Relaxed point defects in PbLa2S4 (I-42d)

Each is one defect in a periodic cell, named by the atoms that it adds and removes. Nearby atoms may have rearranged, and its site needn't be the most stable one. Unless it was free, the lattice is the bulk crystal's, which may come from another functional.

One interstitial H atom (HLa16Pb8S32, charge +1), loosely relaxed in r2SCAN:
57
Lattice="0 -8.8313 8.7849 8.8313 0 8.7849 -8.8313 0 8.7849" pbc="T T T"
S -0.577 -1.435 2.744
La -1.176 -2.159 5.545
S 1.55 -0.63 6.086
S -3.758 -2.838 7.115
La 2.209 -3.185 7.709
S 0.674 -5.93 8.272
S -0.648 -2.864 8.31
S -5.965 -0.619 9.333
S 2.878 -0.617 9.328
La 3.243 -6.588 9.878
La -3.212 -2.188 9.891
La 5.615 -2.18 9.883
S -2.871 -5.028 10.479
S -5.941 -3.739 10.48
S 2.888 -3.733 10.477
Pb -0.014 -4.303 10.953
H 0.009 -8.789 11.504
S 0.602 -7.327 11.531
S -0.59 -1.527 11.493
La -2.319 -7.536 12.132
La -6.487 -1.235 12.142
La 2.265 -1.191 12.123
S -5.11 -7.252 12.68
S 3.745 -7.258 12.663
S -3.694 -1.512 12.675
S 5.116 -1.505 12.666
Pb 4.428 -4.388 13.214
Pb -4.399 -4.385 13.252
S -1.54 -5.03 13.713
S 7.291 -5.016 13.718
S 1.552 -3.752 13.717
S -7.278 -3.742 13.711
La -7.635 -6.585 14.281
La 1.206 -6.609 14.333
La -1.175 -2.188 14.282
S -1.531 -8.136 14.868
S 1.543 -0.621 14.878
Pb -4.395 -8.802 15.424
Pb 4.421 -8.794 15.438
S -5.04 -5.925 15.892
S 3.781 -5.923 15.901
S -3.772 -2.833 15.894
La -2.188 -5.583 16.494
La 6.647 -5.593 16.497
La 2.206 -3.181 16.496
S 0.667 -5.906 17.093
S -0.652 -2.835 17.06
Pb 0.014 -8.803 17.633
S -2.867 -8.151 18.106
S 5.972 -8.149 18.111
La 3.235 -6.58 18.676
S -2.871 -5.036 19.262
Pb 0.04 -4.464 19.739
S 0.615 -7.239 20.278
La -2.239 -7.58 20.894
S -1.527 -8.149 23.654
Pb 0.015 -8.8 26.14

One interstitial H atom (HLa16Pb8S32, charge -1), loosely relaxed in r2SCAN:
57
Lattice="0 -8.8313 8.7849 8.8313 0 8.7849 -8.8313 0 8.7849" pbc="T T T"
S -0.57 -1.538 2.675
La -1.116 -2.191 5.495
S 1.567 -0.682 6.079
S -3.591 -2.869 7.197
La 2.215 -3.216 7.708
S 0.666 -5.96 8.25
S -0.579 -2.864 8.301
Pb 0.06 -0.018 8.944
S -5.956 -0.61 9.272
S 2.86 -0.671 9.397
La 3.223 -6.608 9.91
La -3.168 -2.217 9.925
La 5.67 -2.207 9.871
S -5.976 -3.726 10.361
S -2.916 -5.078 10.455
S 2.87 -3.782 10.508
Pb 0.021 -4.401 10.969
S 0.636 -7.26 11.499
S -0.611 -1.512 11.515
La -2.214 -7.621 12.064
La -6.583 -1.194 12.062
La 2.329 -1.375 12.301
S 5.244 -1.453 12.591
S -5.081 -7.296 12.669
S 3.746 -7.28 12.671
S -3.762 -1.535 12.665
Pb -4.438 -4.445 13.169
Pb 4.379 -4.233 13.335
S 1.164 -3.901 13.626
S -1.758 -5.115 13.717
S 7.241 -5.03 13.71
S -7.318 -3.753 13.696
H 3.266 -2.499 14.145
La 1.184 -6.692 14.29
La -7.649 -6.605 14.254
La -1.258 -2.224 14.256
S -1.532 -8.197 14.855
S 1.415 -0.585 14.9
Pb -4.377 -8.826 15.35
Pb 4.428 -8.819 15.374
S -5.051 -5.99 15.89
S 3.763 -5.909 15.859
S -3.785 -2.855 15.899
La 2.302 -3.134 16.228
La -2.196 -5.661 16.499
La 6.646 -5.613 16.483
S 0.66 -5.976 17.034
S -0.612 -2.88 17.006
Pb 0.032 -0.022 17.557
S -2.872 -8.186 18.097
S 5.94 -8.173 18.063
La 3.207 -6.606 18.668
S -2.88 -5.05 19.234
Pb 0.054 -4.383 19.63
S 0.619 -7.227 20.28
La -2.242 -7.552 20.876
S -1.595 -8.165 23.619

One interstitial H atom (HLa16Pb8S32, atomic moments summing to 0.5 μB), relaxed in r2SCAN:
57
Lattice="0 -8.8313 8.7849 8.8313 0 8.7849 -8.8313 0 8.7849" pbc="T T T"
Pb 0.025 -0.001 0.024
S -0.605 -1.53 2.71
La -1.145 -2.16 5.511
S 1.577 -0.672 6.079
S -3.698 -2.817 7.134
La 2.224 -3.208 7.704
S 0.669 -5.936 8.273
S -0.618 -2.868 8.289
S -5.937 -0.615 9.298
S 2.89 -0.625 9.322
La 3.228 -6.591 9.919
La -3.198 -2.19 9.906
La 5.66 -2.188 9.891
S -2.88 -5.049 10.45
S -5.952 -3.733 10.428
S 2.869 -3.742 10.512
Pb -0.017 -4.403 10.87
S 0.658 -7.259 11.502
S -0.638 -1.509 11.491
La -2.196 -7.597 12.095
La -6.58 -1.198 12.075
La 2.26 -1.234 12.108
S 5.142 -1.476 12.649
S -5.053 -7.268 12.661
S 3.77 -7.28 12.674
S -3.75 -1.516 12.671
Pb -4.404 -4.432 13.208
Pb 4.547 -4.33 13.175
S -1.614 -5.07 13.719
S 7.301 -5.026 13.709
S -7.281 -3.764 13.703
S 1.169 -3.812 13.7
H 2.645 -3.179 13.819
La 1.204 -6.698 14.303
La -7.6 -6.632 14.29
La -1.24 -2.173 14.284
S -1.502 -8.162 14.869
S 1.568 -0.656 14.854
Pb -4.396 -8.825 15.391
Pb 4.435 -8.814 15.372
S -5.048 -5.936 15.906
S 3.765 -5.891 15.869
S -3.768 -2.837 15.905
La 2.249 -3.202 16.423
La -2.182 -5.612 16.492
La 6.639 -5.6 16.47
S 0.675 -5.946 17.06
S -0.626 -2.859 17.051
Pb 0.021 -8.82 17.66
S -2.856 -8.157 18.099
S 5.981 -8.162 18.084
La 3.234 -6.593 18.672
S -2.871 -5.044 19.267
Pb 0.036 -4.389 19.744
S 0.664 -7.263 20.294
La -2.211 -7.61 20.883
S -1.516 -8.145 23.646
